Relaxed structures from a DFT study of the aqueous equilibrium C4H5O6⁻ ⇌ C4H4O6²⁻ + H⁺; ligand, in any protonation state: L-tartrate

They can include metastable forms and fragments. Learned potentials proposed many of the starting structures.

A dissolved species (4 C, 4 H and 6 O atoms, charge -2, singlet), relaxed in B3LYP-D4 in a continuum of water:
14
pbc="F F F"
O -0.897 1.526 -2.153
C -0.527 1.649 -0.953
O -0.847 2.57 -0.162
C 0.423 0.547 -0.425
O 0.761 -0.346 -1.475
C -0.209 -0.206 0.757
O -1.46 -0.768 0.391
C 0.737 -1.314 1.279
O 0.289 -2.492 1.216
O 1.858 -0.963 1.722
H 1.334 1.047 -0.054
H -0.351 0.518 1.577
H -1.332 -1.731 0.512
H 0.221 -0.038 -2.232

A dissolved species with 12 outer waters (4 C, 28 H and 18 O atoms, charge -2, singlet), relaxed in B3LYP-D4 in a continuum of water:
50
pbc="F F F"
O -0.599 1.961 -2.539
C -0.411 1.968 -1.297
O -0.838 2.838 -0.488
C 0.422 0.81 -0.714
O 0.844 -0.056 -1.754
C -0.346 0.03 0.365
O -1.505 -0.6 -0.167
C 0.554 -1.029 1.027
O 0.218 -2.234 0.85
O 1.544 -0.628 1.688
H 1.299 1.266 -0.226
H -0.645 0.745 1.146
H -1.349 -1.561 -0.056
H 0.486 0.331 -2.578
O -4.555 1.765 -1.463
H -3.955 1.174 -1.973
H -4.076 2.626 -1.417
O 3.306 -1.312 -1.88
H 2.483 -0.776 -1.815
H 3.921 -0.942 -1.209
O -2.699 0.034 -2.671
H -2.33 -0.306 -1.828
H -2.032 0.701 -2.925
O 2.437 -3.549 -0.487
H 1.609 -3.216 -0.086
H 2.743 -2.798 -1.052
O -3.103 4.122 -1.204
H -2.224 3.712 -0.989
H -2.968 4.577 -2.048
O 0.186 3.252 2.027
H -0.187 3.067 1.13
H -0.392 3.937 2.393
O -3.866 0.468 0.889
H -3.032 0.05 0.579
H -4.173 0.979 0.102
O -5.678 -1.533 1.36
H -5.8 -1.988 0.514
H -5.021 -0.817 1.166
O 3.351 1.484 1.44
H 2.609 0.85 1.55
H 4.041 0.936 1.014
O 3.687 -2.351 1.755
H 3.403 -2.927 1.011
H 2.913 -1.742 1.849
O 4.983 -0.49 0.223
H 4.66 -1.208 0.828
H 5.946 -0.583 0.184
O 1.187 -3.955 2.818
H 2.128 -3.719 2.837
H 0.824 -3.36 2.121

A dissolved species with 12 outer waters (4 C, 28 H and 18 O atoms, charge -2, singlet), relaxed in B3LYP-D4 in a continuum of water:
50
pbc="F F F"
O -0.376 0.833 -2.493
C -0.499 1.303 -1.327
O -1.21 2.287 -1
C 0.292 0.59 -0.217
O 1.145 -0.397 -0.765
C -0.674 -0.022 0.812
O -1.602 -0.886 0.175
C 0.106 -0.781 1.898
O -0.129 -2.019 1.996
O 0.917 -0.132 2.604
H 0.894 1.354 0.301
H -1.212 0.803 1.305
H -1.467 -1.766 0.578
H 0.907 -0.456 -1.709
O 1.166 -3.684 0.168
H 1.12 -4.576 0.544
H 0.653 -3.123 0.791
O 3.395 -1.306 2.91
H 2.501 -0.894 2.835
H 3.526 -1.767 2.046
O -4.451 0.649 -2.608
H -3.745 0.036 -2.918
H -4.043 1.544 -2.697
O -2.313 -1.012 -3.328
H -1.588 -0.412 -3.047
H -2.206 -1.096 -4.288
O 4.764 1.068 2.769
H 5.247 1.086 1.929
H 4.349 0.169 2.806
O -1.266 2.15 -4.737
H -1.629 1.459 -5.311
H -0.931 1.667 -3.941
O -4.214 0.117 0.129
H -4.337 0.322 -0.827
H -3.309 -0.257 0.176
O -3.108 3.083 -2.813
H -2.44 2.857 -2.119
H -2.615 2.892 -3.639
O 1.516 -3.394 3.789
H 2.322 -2.854 3.686
H 0.879 -2.935 3.194
O -1.098 3.591 1.417
H -1.97 4.005 1.491
H -1.135 3.085 0.569
O 2.234 2.328 2.461
H 3.144 1.974 2.558
H 1.674 1.521 2.453
O 3.685 -2.613 0.489
H 4.319 -3.341 0.559
H 2.808 -3.05 0.35

A dissolved species with 12 outer waters (4 C, 28 H and 18 O atoms, charge -2, singlet), relaxed in B3LYP-D4 in a continuum of water:
50
pbc="F F F"
O 0.01 0.439 -1.779
C 0.221 0.388 -0.535
O 0.035 1.317 0.29
C 0.774 -0.941 0.008
O 0.919 -1.883 -1.042
C -0.107 -1.516 1.127
O -1.424 -1.765 0.669
C 0.508 -2.819 1.676
O -0.178 -3.862 1.533
O 1.645 -2.739 2.216
H 1.761 -0.712 0.445
H -0.128 -0.782 1.948
H -1.547 -2.733 0.738
H 0.669 -1.41 -1.861
O 3.278 -3.325 -0.883
H 2.453 -2.8 -1.002
H 3.731 -3.265 -1.736
O -3.568 -0.216 -0.222
H -3.328 -0.206 -1.177
H -2.846 -0.747 0.18
O 2.929 -0.414 2.877
H 2.448 -1.24 2.623
H 3.479 -0.673 3.63
O -2.539 -0.107 -2.805
H -1.623 0.05 -2.489
H -2.509 -0.977 -3.23
O -2.867 3.626 -2.079
H -2.817 4.568 -1.858
H -2.786 3.16 -1.206
O 0.855 -6.283 2.402
H 0.442 -5.445 2.086
H 1.735 -5.975 2.701
O -1.724 4.962 1.041
H -0.813 4.693 0.773
H -2.242 4.15 0.893
O -2.56 2.289 0.277
H -3.032 1.428 0.159
H -1.611 2.026 0.274
O 0.779 4.007 0.289
H 0.546 3.055 0.219
H 0.996 4.28 -0.632
O -0.468 2.774 -3.174
H -0.284 1.965 -2.641
H -1.332 3.102 -2.83
O 1.328 4.627 -2.366
H 0.668 3.97 -2.72
H 0.989 5.494 -2.634
O 3.193 -4.807 3.053
H 3.321 -4.679 4.005
H 2.622 -4.047 2.768
